Relaxed surfaces of CuBSe2 (P-4m2)

Miller indices refer to the conventional cell with roughly a = 3.5 Å, c = 5.5 Å. A slab's termination, or an adsorbate's site, needn't be the most stable one. Unless it was free, the lattice is the bulk crystal's, which may come from another functional.

A (112) slab (7 B, 7 Cu and 14 Se atoms), relaxed in r2SCAN:
28
Lattice="4.9239 0 0 0 7.461 0 0 0 25.4883" pbc="T T F"
Se 4.01 2.15 6.772
Se 3.517 6.39 7.31
Cu 4.513 4.251 7.595
B 4.665 0.576 7.72
Cu 2.711 2.661 8.745
Se 1.321 0.67 8.956
B 2.448 6.317 9.111
Se 1.268 4.607 9.182
Se 3.747 6.415 10.786
Cu 4.914 1 10.88
B 0.044 4.677 10.923
Se 3.691 3.003 10.986
Se 1.262 4.788 12.648
B 2.485 3.068 12.744
Cu 2.503 6.798 12.744
Se 1.262 1.347 12.84
Se 3.691 3.133 14.502
B 0.044 1.458 14.565
Cu 4.914 5.136 14.609
Se 3.747 7.181 14.702
Se 1.268 1.529 16.306
B 2.448 7.279 16.378
Se 1.321 5.465 16.532
Cu 2.711 3.475 16.743
B 4.665 5.559 17.768
Cu 4.513 1.884 17.893
Se 3.517 7.207 18.179
Se 4.01 3.986 18.716

A (110) slab (6 B, 6 Cu and 12 Se atoms), relaxed in r2SCAN:
24
Lattice="4.9239 0 0 0 5.6055 0 0 0 28.9118" pbc="T T F"
Se 4.386 3.908 6.81
Cu 3.274 5.031 8.537
B 4.621 3.309 8.577
Se 3.427 1.744 9.386
Se 1.284 4.132 9.63
Cu 4.68 0.13 10.599
B 2.308 2.811 10.867
Se 1.059 1.57 11.992
Se 3.619 4.011 11.997
B 4.809 2.806 13.245
Cu 2.349 5.6 13.207
Se 3.575 1.593 14.451
Se 1.113 4.012 14.46
Cu 4.811 0.005 15.705
B 2.347 2.8 15.667
Se 1.157 1.594 16.915
Se 3.521 4.035 16.919
B 4.77 2.795 18.045
Cu 2.218 5.476 18.313
Se 3.745 1.473 19.281
Se 0.965 3.861 19.526
B 2.159 2.296 20.335
Cu 0.812 0.575 20.375
Se 1.924 1.697 22.102

A (111) slab (14 B, 14 Cu and 28 Se atoms), relaxed in r2SCAN:
56
Lattice="4.9239 0 0 0 12.2447 0 0 0 29.9189" pbc="T T F"
Se 0.182 5.455 7.162
Se 3.723 0.069 7.937
Se 3.514 8.377 8.073
Se 1.551 2.013 8.467
B 4.236 6.583 8.529
Cu 4.792 3.606 8.705
Cu 4.687 10.227 8.738
B 4.673 1.493 8.965
Cu 1.255 6.218 9.078
B 2.507 0.377 9.554
Se 3.317 5.174 9.806
Se 1.382 11.053 10.15
Cu 3.036 9.117 10.302
Se 3.947 1.175 10.884
Se 1.581 7.427 11.082
B 2.58 5.76 11.708
B 0.242 11.759 11.712
Se 1.223 4.178 12.083
Se 3.88 10.247 12.269
Cu 2.581 2.333 12.598
Cu 0.174 8.285 12.744
Se 1.506 0.278 13.188
Se 3.918 6.294 13.219
B 0.203 4.696 13.819
B 2.667 10.864 13.887
Se 3.879 3.094 14.435
Se 1.432 9.286 14.5
Cu 0.225 1.172 14.959
Cu 2.677 7.295 14.959
Se 1.432 5.303 15.419
Se 3.879 11.495 15.484
B 2.667 3.725 16.032
B 0.203 9.893 16.1
Se 1.506 2.067 16.731
Se 3.918 8.295 16.7
Cu 0.174 6.304 17.175
Cu 2.581 0.012 17.321
Se 3.88 4.342 17.65
Se 1.223 10.411 17.836
B 0.242 2.83 18.207
B 2.58 8.83 18.21
Se 1.581 7.162 18.837
Se 3.947 1.17 19.035
Cu 3.036 5.473 19.617
Se 1.382 3.536 19.769
Se 3.317 9.415 20.113
B 2.507 1.967 20.364
Cu 1.255 8.371 20.841
B 4.673 0.852 20.954
Cu 4.687 4.363 21.181
Cu 4.792 10.983 21.214
B 4.236 8.006 21.39
Se 1.551 0.332 21.452
Se 3.514 6.213 21.846
Se 3.723 2.276 21.982
Se 0.182 9.134 22.757
